Relaxed surfaces of K2CuC4O8N6H14 (P21/c)

Miller indices refer to the conventional cell with roughly a = 3.8 Å, b = 13.3 Å, c = 14.2 Å, beta = 101.6°. A slab's termination, or an adsorbate's site, needn't be the most stable one. Unless it was free, the lattice is the bulk crystal's, which may come from another functional.

A (120) slab (32 C, 8 Cu, 112 H, 16 K, 48 N and 64 O atoms, net moment 8 μB), relaxed in r2SCAN with the first 136 atoms held:
280
Lattice="14.0598 0 0 -1.6805 15.1747 0 0 0 30.8139" pbc="T T F"
K 6.743 6.072 12.176
H 2.211 6.214 12.267
O 10.385 15.144 12.324
H 12.977 7.242 12.38
C 11.416 8.317 12.63
N 3.082 9.237 12.62
O 1.055 10.216 12.573
O 2.95 5.861 12.803
H 3.626 6.575 12.823
O 4.823 7.831 12.807
H 9.665 9.301 12.846
N 3.093 14.74 12.782
N 12.115 7.231 12.921
H 6.437 10.276 12.867
H 3.912 0.035 13.049
O 9.003 2.405 13.006
H -0.033 5.338 13.035
N 5.438 13.308 12.973
N 10.112 8.427 13.081
H 6.157 12.631 13.203
H 2.635 8.589 13.251
K -1.127 11.517 13.394
H 11.582 14.488 13.396
H 9.611 3.022 13.453
N 13.308 4.795 13.499
O 9.139 12.165 13.534
O 7.045 10.345 13.626
H 8.4 11.523 13.563
H 8.566 1.909 13.745
O 0.934 3.244 13.655
C 9.281 7.508 13.713
H 7.483 9.456 13.674
C -0.263 3.622 13.84
Cu 11.539 5.565 13.777
H 0.453 9.221 13.808
Cu 3.669 13.152 13.777
O 1.973 0.785 13.927
H 1.536 1.674 13.879
O 8.085 7.886 13.898
O 12.259 14.14 14.019
H -1.062 14.782 13.99
N 9.77 6.335 14.054
H -0.593 8.108 14.1
H 9.816 11.817 14.157
K 8.465 14.787 14.159
H 6.383 2.541 14.302
H 1.181 13.674 14.35
N 12.967 2.703 14.472
H 9.051 5.792 14.518
O 0.015 8.725 14.547
H 5.106 11.095 14.504
N 10.963 3.899 14.632
N 1.9 12.997 14.58
H 2.582 0.855 14.686
H 13.413 1.83 14.707
O 4.195 3.299 14.746
H 5.392 4.555 14.73
O 6.069 5.269 14.75
N 4.245 11.565 14.771
N 5.937 1.893 14.933
C 11.663 2.813 14.923
O 7.964 0.914 14.98
H 10.102 3.889 15.173
O 11.013 11.161 15.229
C 4.633 2.224 15.258
H 6.808 4.916 15.286
C 6.767 0.88 15.4
K 2.276 5.058 15.377
K 5.902 7.927 15.436
C 1.411 12.105 15.414
H 1.37 8.069 15.528
O 11.225 1.824 15.585
H 12.136 9.097 15.641
C 3.545 10.761 15.556
O 0.215 12.071 15.834
C 10.575 10.172 15.891
N 2.242 11.092 15.881
N 3.933 1.42 16.042
O 2.109 7.716 16.064
H 2.786 8.43 16.084
O 3.983 9.686 16.068
H 8.825 11.156 16.107
H 5.597 12.131 16.128
N 11.275 9.086 16.182
N 4.598 15.163 16.234
H 3.072 1.89 16.31
O 8.163 4.26 16.267
H 13.187 7.193 16.296
N 9.271 10.282 16.342
H 1.795 10.444 16.512
H 5.316 14.486 16.464
H 12.422 1.168 16.657
H 8.771 4.877 16.714
K 12.092 13.372 16.655
N 12.468 6.65 16.76
H 7.56 13.378 16.824
O 8.299 14.02 16.795
O 0.093 5.099 16.916
H 6.643 11.311 16.935
O 6.205 12.2 16.886
H 7.725 3.764 17.006
Cu 10.699 7.42 17.037
C 8.441 9.363 16.974
Cu 2.829 15.007 17.037
H 0.695 3.529 17.139
C 12.957 5.477 17.101
H -0.387 11.076 17.069
O 1.133 2.64 17.188
O 7.245 9.741 17.159
O 13.099 0.821 17.28
H 13.838 1.462 17.251
N 8.93 8.19 17.314
K 9.306 1.468 17.42
H 12.627 9.963 17.361
H 8.976 13.672 17.418
H 2.021 0.354 17.611
H 5.543 4.396 17.563
N 12.126 4.558 17.733
H 8.211 7.647 17.779
O -0.825 10.58 17.808
H 4.266 12.95 17.765
N 1.059 14.852 17.841
H 1.741 2.71 17.947
N 10.123 5.754 17.893
H 12.573 3.685 17.968
O 3.355 5.154 18.007
H 4.552 6.41 17.991
O 5.229 7.124 18.011
N 3.404 13.42 18.032
O 7.123 2.769 18.241
N 5.096 3.748 18.193
C 10.822 4.668 18.184
H 9.261 5.744 18.434
H 5.968 6.771 18.547
O 10.172 13.016 18.49
K 1.435 6.913 18.638
H 6.856 14 8.182
O 4.627 14.793 8.414
H 6.068 4.111 8.545
N 6.294 13.283 8.615
O 8.244 12.129 8.77
C 4.969 13.661 8.841
K 4.351 1.168 8.937
O 12.784 7.556 8.918
H -0.32 5.374 9.052
C 7.02 12.187 9.075
O 5.584 3.66 9.241
H 7.604 8.558 9.384
H 9.927 11.054 9.362
C 12.283 6.546 9.454
N 4.159 12.818 9.476
H 3.239 13.236 9.545
O 9.98 0.32 9.581
H 0.751 3.506 9.734
N 12.942 5.395 9.678
H 10.557 7.542 9.731
H 10.515 1.079 9.843
O 10.783 11.057 9.829
N 6.392 11.298 9.83
N 10.97 6.637 9.889
H 6.215 3.606 9.987
K -0.403 9.706 10.139
H 7.048 10.578 10.105
H 12.452 12.404 10.128
N 0.047 2.966 10.221
O 7.805 8.448 10.318
H 9.446 0.105 10.369
O 1.787 1.487 10.402
H 1.301 7.136 10.444
H 8.316 7.598 10.377
Cu 12.341 3.73 10.52
C 10.114 5.697 10.462
H 10.754 10.367 10.511
Cu 4.575 11.255 10.493
H -0.22 13.052 10.547
O 1.125 14.227 10.511
C 0.571 1.819 10.589
H 0.695 15.122 10.563
O 8.926 6.085 10.662
O -0.868 12.342 10.743
N 10.581 4.501 10.758
H 0.131 6.202 10.78
K 9.309 13.177 10.913
H 7.212 0.665 11.02
H 2.026 11.774 11.01
H 9.834 3.938 11.145
N 13.825 0.89 11.241
O 0.828 6.773 11.198
H 5.937 9.186 11.215
N 2.73 11.081 11.238
H 1.737 14.198 11.267
N 11.799 2.051 11.378
H 0.241 0.049 11.526
O 5.028 1.46 11.52
N 5.073 9.659 11.469
N 6.781 0.066 11.706
C 12.498 0.977 11.673
H 6.169 2.644 11.707
O 6.781 3.422 11.713
H 10.886 1.99 11.822
O 7.135 14.298 11.79
C 5.479 0.372 12.017
O 11.837 9.304 11.957
H 7.625 3.095 12.093
C 2.247 10.237 12.124
K 3.127 3.185 12.197
C 5.936 14.225 12.173
C 4.38 8.894 12.279
C 3.798 4.091 18.535
K 5.052 9.801 18.617
C 0.562 13.934 18.641
C 5.932 2.748 18.69
H 0.553 9.89 18.721
C 2.699 12.613 18.797
O 10.401 3.681 18.857
H 11.352 10.995 18.992
O -0.637 13.862 19.024
O 1.397 9.564 19.101
H 2.009 10.342 19.107
C 9.74 12.008 19.141
N 1.397 12.919 19.108
N 3.105 3.326 19.345
O 3.15 11.525 19.294
H 7.937 12.937 19.288
N 10.439 10.934 19.436
H 4.761 13.962 19.547
N 5.448 1.905 19.576
H 2.241 3.799 19.599
O 7.35 6.212 19.616
N 8.413 12.095 19.573
H 12.404 9.048 19.669
H 6.152 1.212 19.804
H 0.966 12.32 19.794
K 11.249 14.983 19.901
H 8.047 6.783 20.034
O 9.046 0.644 20.071
N 11.657 8.484 20.056
O -0.748 6.9 20.152
C 7.607 11.166 20.225
Cu 3.604 1.731 20.321
H 11.484 2.618 20.303
Cu 9.897 9.255 20.294
H 5.803 13.038 20.251
O 5.373 13.933 20.303
H 6.717 15.108 20.267
H -0.138 5.387 20.436
H 6.877 5.849 20.37
C 12.124 7.289 20.352
O 6.391 11.499 20.412
H -1.268 12.881 20.445
O 0.373 4.537 20.496
N 8.131 10.019 20.592
H 9.786 0.582 20.686
H 1.13 2.407 20.708
K 8.582 3.279 20.675
H 1.963 9.379 20.827
N 11.268 6.348 20.925
N 1.786 1.687 20.984
O 11.455 1.929 20.985
H 11.723 11.906 20.971
H 11.681 5.443 21.083
N 9.296 7.59 21.135
H 7.427 9.479 21.08
O 12.258 12.665 21.233
N 4.02 0.167 21.338
H 3.259 14.924 21.269
H 0.574 4.427 21.43
C 9.955 6.439 21.36
H 12.311 1.931 21.452
O 2.594 9.326 21.573
C 1.158 0.798 21.739
H 8.498 7.611 21.762
O 9.454 5.429 21.895
K 3.827 11.817 21.877
O -0.065 0.856 22.044
C 1.529 14.499 21.973
N 0.203 14.877 22.199
H 2.11 8.874 22.269
O 1.871 13.367 22.4
H -0.359 14.16 22.632

A (112) slab (32 C, 8 Cu, 112 H, 16 K, 48 N and 64 O atoms, net moment 7.6 μB), relaxed in r2SCAN with the first 112 atoms held:
280
Lattice="13.7388 0 0 3.0116 17.1752 0 0 0 28.9843" pbc="T T F"
C 10.41 6.186 11.996
N 9.42 7.162 12.012
H 10.782 15.266 12.013
C 9.5 8.538 12.138
O 10.797 12.341 12.081
K 10.207 2.38 12.188
H 12.251 5.718 12.191
N 11.658 6.539 12.217
O 5.311 10.669 12.161
H 10.578 10.107 12.315
O 8.533 0.295 12.359
N 10.664 9.099 12.424
H 6.428 5.267 12.462
Cu 12.447 8.294 12.531
N 14.23 7.488 12.637
H 4.727 11.321 12.6
H 14.316 6.48 12.747
O 16.36 16.293 12.702
N 13.236 10.048 12.845
O 5.844 5.919 12.901
C 1.656 8.049 12.923
H 12.643 10.87 12.871
K 14.687 14.207 12.873
H 0.373 1.321 13.048
O 14.097 4.246 12.98
N 1.736 9.425 13.049
O 2.745 7.419 13.082
C 14.484 10.401 13.066
C 3.812 16.523 13.075
H 2.665 9.771 13.232
N 1.124 0.681 13.257
H 0.988 3.562 13.324
O 14.88 11.581 13.314
H 4.29 14.681 13.261
N 4.735 15.596 13.275
H 2.753 12.104 13.385
O 3.653 12.52 13.397
H 11.749 13.185 13.35
H 12.2 0.151 13.492
H 6.37 6.285 13.646
H 6.024 13.252 13.589
H 6.276 1.619 13.677
C 2.268 1.283 13.771
H 13.642 4.581 13.776
K 3.409 4.924 13.797
O 2.208 2.542 13.913
N 6.779 13.837 13.929
O 11.555 0.722 13.965
O 12.263 13.645 14.045
Cu 6.545 15.771 14.005
N 3.301 0.53 14.081
O 7.871 11.825 14.096
K 6.671 9.443 14.213
H 10.176 9.787 14.234
C 7.811 13.084 14.239
H 3.803 12.748 14.333
H 4.055 1.115 14.421
H 3.709 8.082 14.363
H 11.618 14.216 14.518
O 6.427 1.847 14.613
H 7.327 2.263 14.625
H 12.069 1.182 14.66
O 8.939 2.787 14.696
H 9.091 10.806 14.686
N 8.355 15.946 14.735
H 8.8 16.861 14.749
H 7.414 4.596 14.778
N 8.956 13.686 14.753
C 9.335 3.966 14.944
O 7.334 6.948 14.928
C 9.279 15.019 14.935
N 8.344 4.942 14.961
O 9.721 10.121 15.029
H 9.706 13.046 14.961
K 9.131 0.16 15.137
H 11.175 3.497 15.139
C 8.424 6.318 15.087
O 4.235 8.448 15.109
N 10.582 4.319 15.165
H 9.502 7.887 15.263
O 10.469 15.25 15.307
H 5.352 3.046 15.41
N 9.588 6.879 15.373
Cu 11.371 6.073 15.479
H 3.652 9.101 15.548
N 13.154 5.268 15.586
H 13.24 4.26 15.695
O 15.285 14.072 15.651
O 4.768 3.698 15.849
N 12.16 7.828 15.793
H 11.567 8.649 15.819
K 13.612 11.987 15.822
O 13.021 2.026 15.929
C 14.318 5.829 15.872
O 1.669 5.199 16.03
N 14.399 7.205 15.998
C 13.408 8.181 16.014
C 2.736 14.302 16.023
H 16.048 16.276 15.997
H 1.589 7.551 16.18
H 3.215 12.461 16.209
N 3.66 13.375 16.223
N 3.059 15.636 16.206
H 13.651 1.341 16.273
O 13.804 9.36 16.263
H 15.415 9.883 16.333
O 2.577 10.3 16.345
H 10.673 10.965 16.298
H 14.136 15.106 16.441
H 4.948 11.032 16.538
H 5.295 4.064 16.595
H 8.212 16.573 16.625
H 11.338 13.244 6.198
O 10.819 13.136 6.998
H 11.22 12.375 7.457
H 8.279 6.033 7.815
K 8.507 13.635 8.403
O 10.954 7.227 8.62
O 8.58 6.06 8.727
H 9.444 6.554 8.688
H 13.218 8 8.82
C 11.351 8.419 8.816
N 12.603 8.8 8.919
H 9.402 9.015 8.893
N 10.342 9.379 8.916
C 10.396 10.743 9.133
H 5.569 12.037 9.065
O 9.295 11.341 9.227
N 11.595 11.335 9.204
O 6.123 12.799 9.258
Cu 13.407 10.534 9.356
H 11.445 12.32 9.404
H 1.546 8.731 9.484
K 12.15 5.169 9.623
H 7.494 7.295 9.596
N 15.181 9.737 9.557
H 13.644 13.155 9.583
N 14.195 12.309 9.664
H 5.533 13.455 9.702
O 0.674 1.332 9.797
O 14.707 6.155 10.031
O 6.892 7.935 10.014
C 2.564 10.258 9.999
C 15.411 12.634 10.047
C 1.89 1.572 10.094
K 15.908 16.446 10.124
H 5.453 16.924 10.059
N 2.837 0.67 10.21
H 1.417 3.538 10.191
N 2.629 11.648 10.187
N 2.196 2.91 10.297
H 1.787 5.671 10.288
O 3.629 9.634 10.27
O 15.796 13.824 10.314
H 7.44 4.505 10.361
O 4.576 14.674 10.442
H 12.805 15.65 10.371
H 3.674 14.256 10.478
H 7.15 15.482 10.512
H 13.335 2.329 10.582
H 3.483 11.96 10.62
C 3.368 3.54 10.709
H 7.422 8.39 10.702
O 3.298 4.803 10.81
H 14.532 6.73 10.8
N 7.933 16.069 10.779
Cu 4.644 0.849 10.915
N 4.426 2.797 10.966
O 12.664 2.907 11.033
K 4.459 7.222 10.971
O 9 14.044 11.015
O 13.348 16.085 11.033
C 8.943 15.311 11.143
H 5.201 3.39 11.242
O 7.566 4.223 11.274
H 11.251 11.955 11.318
K 7.712 11.646 11.411
H 4.781 14.937 11.36
H 8.474 4.58 11.481
H 4.744 10.278 11.456
N 6.478 1.002 11.61
H 12.684 16.585 11.588
H 6.902 1.924 11.684
O 10.042 5.003 11.708
H 10.164 12.999 11.697
N 10.084 15.911 11.667
H 13.147 3.34 11.774
C 7.369 0.077 11.892
H 8.482 6.818 11.871
O 8.412 9.161 11.962
H 12.569 2.361 16.732
C 4.214 16.242 16.695
O 1.138 0.33 16.841
K 2.354 2.78 16.839
N 5.725 11.625 16.808
O 11.205 11.553 16.868
O 13.472 15.697 16.858
O 6.805 9.615 17.003
Cu 5.473 13.54 16.967
N 5.254 15.493 16.974
C 6.766 10.876 17.135
H 9.001 7.439 17.232
H 2.54 6.066 17.309
H 2.728 10.52 17.283
H 6.017 16.075 17.3
H 10.54 12.033 17.424
H 6.323 0.065 17.5
H 6.42 2.338 17.482
K 5.603 7.219 17.509
O 8.407 16.872 17.532
O 7.915 0.504 17.591
H 7.97 8.524 17.628
N 7.92 11.482 17.598
H 13.924 16.103 17.625
O 6.309 4.673 17.747
N 7.241 13.72 17.721
C 8.302 1.698 17.836
N 7.325 2.67 17.774
C 8.201 12.82 17.84
O 3.072 6.615 17.913
H 8.642 10.851 17.937
H 7.632 14.64 17.89
C 7.389 4.058 17.97
O 8.512 7.783 17.997
K 11.03 15.064 18.027
H 10.132 1.224 18.14
N 9.54 2.046 18.105
O 9.399 13.082 18.148
H 4.409 0.81 18.384
Cu 10.306 3.818 18.438
N 8.525 4.589 18.355
H 8.401 5.589 18.475
H 2.462 7.085 18.505
N 12.081 3.001 18.56
H 12.144 1.996 18.703
N 11.113 5.57 18.706
K 12.418 9.765 18.722
O 14.051 11.969 18.733
O 3.797 1.432 18.846
C 13.264 3.554 18.822
H 10.517 6.386 18.779
N 13.351 4.934 18.911
C 12.364 5.924 18.909
O 0.605 2.917 18.964
H 9.423 9.013 19.038
C 15.269 12.205 19.016
H 14.833 14.174 19.026
H 14.285 5.268 19.085
O 12.769 7.109 19.098
N 15.614 13.544 19.121
O 14.724 16.872 19.051
H 2.018 10.364 19.242
N 2.458 11.28 19.188
H 4.361 2.038 19.335
O 9.859 9.845 19.291
H 15.49 16.259 19.289
H 14.238 7.668 19.452
H 3.698 8.99 19.523
H 13.042 13.127 19.476
C 3.061 14.143 19.537
K 1.33 0.506 19.578
O 15.095 8.171 19.57
O 3.036 15.413 19.639
N 4.473 9.572 19.818
Cu 4.301 11.464 19.81
N 4.101 13.387 19.778
H 14.145 16.853 19.819
O 12.574 13.903 19.871
H 9.295 10.247 20.003
H 4.887 13.956 20.066
O 5.469 7.544 20.161
C 5.483 8.787 20.21
H 1.618 8.039 20.486
N 6.083 11.653 20.467
H 6.522 12.565 20.456
N 6.643 9.4 20.674
C 7.011 10.739 20.725
H 12.198 13.579 20.693
H 7.368 8.75 20.928
O 8.203 10.997 21.015

A (112) slab (32 C, 8 Cu, 112 H, 16 K, 48 N and 64 O atoms, net moment 7.5 μB), relaxed in r2SCAN with the first 112 atoms held:
280
Lattice="13.7388 0 0 3.0116 17.1752 0 0 0 28.9843" pbc="T T F"
C 10.41 6.186 11.996
N 9.42 7.162 12.012
H 10.782 15.266 12.013
C 9.5 8.538 12.138
O 10.797 12.341 12.081
K 10.207 2.38 12.188
H 12.251 5.718 12.191
N 11.658 6.539 12.217
O 5.311 10.669 12.161
H 10.578 10.107 12.315
O 8.533 0.295 12.359
N 10.664 9.099 12.424
H 6.428 5.267 12.462
Cu 12.447 8.294 12.531
N 14.23 7.488 12.637
H 4.727 11.321 12.6
H 14.316 6.48 12.747
O 16.36 16.293 12.702
N 13.236 10.048 12.845
O 5.844 5.919 12.901
C 1.656 8.049 12.923
H 12.643 10.87 12.871
K 14.687 14.207 12.873
H 0.373 1.321 13.048
O 14.097 4.246 12.98
N 1.736 9.425 13.049
O 2.745 7.419 13.082
C 14.484 10.401 13.066
C 3.812 16.523 13.075
H 2.665 9.771 13.232
N 1.124 0.681 13.257
H 0.988 3.562 13.324
O 14.88 11.581 13.314
H 4.29 14.681 13.261
N 4.735 15.596 13.275
H 2.753 12.104 13.385
O 3.653 12.52 13.397
H 11.749 13.185 13.35
H 12.2 0.151 13.492
H 6.37 6.285 13.646
H 6.024 13.252 13.589
H 6.276 1.619 13.677
C 2.268 1.283 13.771
H 13.642 4.581 13.776
K 3.409 4.924 13.797
O 2.208 2.542 13.913
N 6.779 13.837 13.929
O 11.555 0.722 13.965
O 12.263 13.645 14.045
Cu 6.545 15.771 14.005
N 3.301 0.53 14.081
O 7.871 11.825 14.096
K 6.671 9.443 14.213
H 10.176 9.787 14.234
C 7.811 13.084 14.239
H 3.803 12.748 14.333
H 4.055 1.115 14.421
H 3.709 8.082 14.363
H 11.618 14.216 14.518
O 6.427 1.847 14.613
H 7.327 2.263 14.625
H 12.069 1.182 14.66
O 8.939 2.787 14.696
H 9.091 10.806 14.686
N 8.355 15.946 14.735
H 8.8 16.861 14.749
H 7.414 4.596 14.778
N 8.956 13.686 14.753
C 9.335 3.966 14.944
O 7.334 6.948 14.928
C 9.279 15.019 14.935
N 8.344 4.942 14.961
O 9.721 10.121 15.029
H 9.706 13.046 14.961
K 9.131 0.16 15.137
H 11.175 3.497 15.139
C 8.424 6.318 15.087
O 4.235 8.448 15.109
N 10.582 4.319 15.165
H 9.502 7.887 15.263
O 10.469 15.25 15.307
H 5.352 3.046 15.41
N 9.588 6.879 15.373
Cu 11.371 6.073 15.479
H 3.652 9.101 15.548
N 13.154 5.268 15.586
H 13.24 4.26 15.695
O 15.285 14.072 15.651
O 4.768 3.698 15.849
N 12.16 7.828 15.793
H 11.567 8.649 15.819
K 13.612 11.987 15.822
O 13.021 2.026 15.929
C 14.318 5.829 15.872
O 1.669 5.199 16.03
N 14.399 7.205 15.998
C 13.408 8.181 16.014
C 2.736 14.302 16.023
H 16.048 16.276 15.997
H 1.589 7.551 16.18
H 3.215 12.461 16.209
N 3.66 13.375 16.223
N 3.059 15.636 16.206
H 13.651 1.341 16.273
O 13.804 9.36 16.263
H 15.415 9.883 16.333
O 2.577 10.3 16.345
H 10.673 10.965 16.298
H 14.136 15.106 16.441
H 4.948 11.032 16.538
H 5.295 4.064 16.595
H 8.212 16.573 16.625
H 11.337 13.24 6.198
O 10.815 13.126 6.995
H 11.219 12.368 7.457
H 8.272 6.031 7.821
K 8.51 13.637 8.404
O 10.946 7.224 8.627
O 8.572 6.06 8.733
H 9.437 6.552 8.694
H 13.212 7.996 8.819
C 11.345 8.416 8.819
N 12.598 8.796 8.919
H 9.396 9.014 8.9
N 10.337 9.376 8.922
C 10.392 10.741 9.135
H 5.571 12.039 9.062
O 9.291 11.34 9.228
N 11.591 11.333 9.204
O 6.124 12.8 9.258
Cu 13.404 10.531 9.356
H 11.441 12.318 9.4
H 1.546 8.727 9.485
K 12.15 5.166 9.621
H 7.489 7.298 9.597
N 15.179 9.733 9.559
H 13.643 13.153 9.579
N 14.193 12.306 9.662
H 5.532 13.455 9.701
O 0.669 1.334 9.795
O 14.703 6.155 10.03
O 6.889 7.939 10.016
C 2.562 10.255 10.002
C 15.409 12.632 10.048
C 1.886 1.573 10.093
K 15.908 16.444 10.122
H 5.448 16.925 10.053
N 2.833 0.67 10.207
H 1.412 3.538 10.194
N 2.626 11.645 10.189
N 2.191 2.911 10.298
H 1.782 5.67 10.289
O 3.627 9.632 10.276
O 15.793 13.821 10.316
H 7.438 4.508 10.363
O 4.573 14.671 10.44
H 12.806 15.649 10.373
H 3.671 14.253 10.478
H 7.151 15.478 10.509
H 13.332 2.328 10.581
H 3.48 11.957 10.624
C 3.363 3.541 10.711
H 7.419 8.392 10.704
O 3.29 4.804 10.814
H 14.528 6.731 10.798
N 7.933 16.066 10.777
Cu 4.641 0.849 10.914
N 4.422 2.8 10.966
O 12.662 2.906 11.034
K 4.456 7.218 10.967
O 9.002 14.042 11.017
O 13.349 16.084 11.035
C 8.943 15.309 11.143
H 5.196 3.394 11.243
O 7.564 4.227 11.277
H 11.25 11.956 11.317
K 7.712 11.647 11.409
H 4.78 14.936 11.357
H 8.473 4.582 11.482
H 4.743 10.277 11.457
N 6.477 1.002 11.613
H 12.683 16.585 11.59
H 6.902 1.923 11.686
O 10.042 5.003 11.709
H 10.164 13 11.698
N 10.083 15.911 11.669
H 13.145 3.339 11.773
C 7.369 0.077 11.893
H 8.482 6.818 11.871
O 8.412 9.161 11.964
H 12.57 2.36 16.732
C 4.215 16.242 16.695
O 1.139 0.329 16.841
K 2.36 2.784 16.849
N 5.724 11.624 16.811
O 11.205 11.549 16.873
O 13.471 15.694 16.86
O 6.796 9.611 17.011
Cu 5.474 13.539 16.966
N 5.254 15.492 16.975
C 6.762 10.873 17.141
H 8.991 7.437 17.232
H 2.543 5.989 17.334
H 2.726 10.526 17.282
H 6.018 16.074 17.299
H 10.54 12.03 17.427
H 6.327 0.064 17.498
H 6.431 2.341 17.479
K 5.587 7.203 17.511
O 8.412 16.869 17.532
O 7.922 0.504 17.595
H 7.958 8.52 17.627
N 7.917 11.477 17.603
H 13.923 16.099 17.628
O 6.326 4.675 17.738
N 7.24 13.716 17.726
C 8.311 1.698 17.838
N 7.336 2.671 17.774
C 8.199 12.815 17.844
H 8.64 10.845 17.94
H 7.634 14.636 17.892
C 7.403 4.059 17.966
O 3.093 6.416 18.015
O 8.502 7.78 17.997
K 11.027 15.062 18.023
H 10.14 1.221 18.142
N 9.55 2.044 18.106
O 9.398 13.076 18.151
H 4.419 0.809 18.388
Cu 10.319 3.816 18.438
N 8.54 4.589 18.354
H 8.417 5.589 18.471
H 2.509 6.981 18.548
N 12.091 2.995 18.564
H 12.15 1.99 18.71
N 11.134 5.567 18.702
K 12.414 9.756 18.718
O 14.048 11.965 18.744
O 3.805 1.428 18.85
C 13.276 3.544 18.824
H 10.542 6.386 18.771
N 13.37 4.924 18.905
C 12.387 5.917 18.899
O 0.613 2.902 18.971
H 9.416 9.001 19.035
C 15.265 12.202 19.024
H 14.829 14.172 19.045
H 14.308 5.254 19.073
O 12.797 7.103 19.081
N 15.61 13.54 19.133
O 14.725 16.867 19.055
H 2.017 10.359 19.24
N 2.456 11.276 19.187
H 4.366 2.044 19.33
O 9.858 9.828 19.297
H 15.49 16.256 19.294
H 14.273 7.663 19.414
O 15.132 8.163 19.537
H 3.682 8.995 19.522
H 13.041 13.132 19.482
C 3.06 14.137 19.542
K 1.344 0.497 19.577
O 3.039 15.406 19.646
N 4.461 9.572 19.815
Cu 4.294 11.46 19.808
N 4.101 13.379 19.777
H 14.146 16.851 19.823
O 12.583 13.916 19.873
H 9.293 10.23 20.006
H 4.89 13.945 20.059
O 5.444 7.54 20.162
C 5.466 8.782 20.211
H 6.515 12.554 20.442
H 1.642 8.031 20.457
N 6.073 11.643 20.463
N 6.627 9.39 20.678
C 7 10.727 20.724
H 12.216 13.605 20.704
H 7.351 8.738 20.931
O 8.191 10.985 21.014
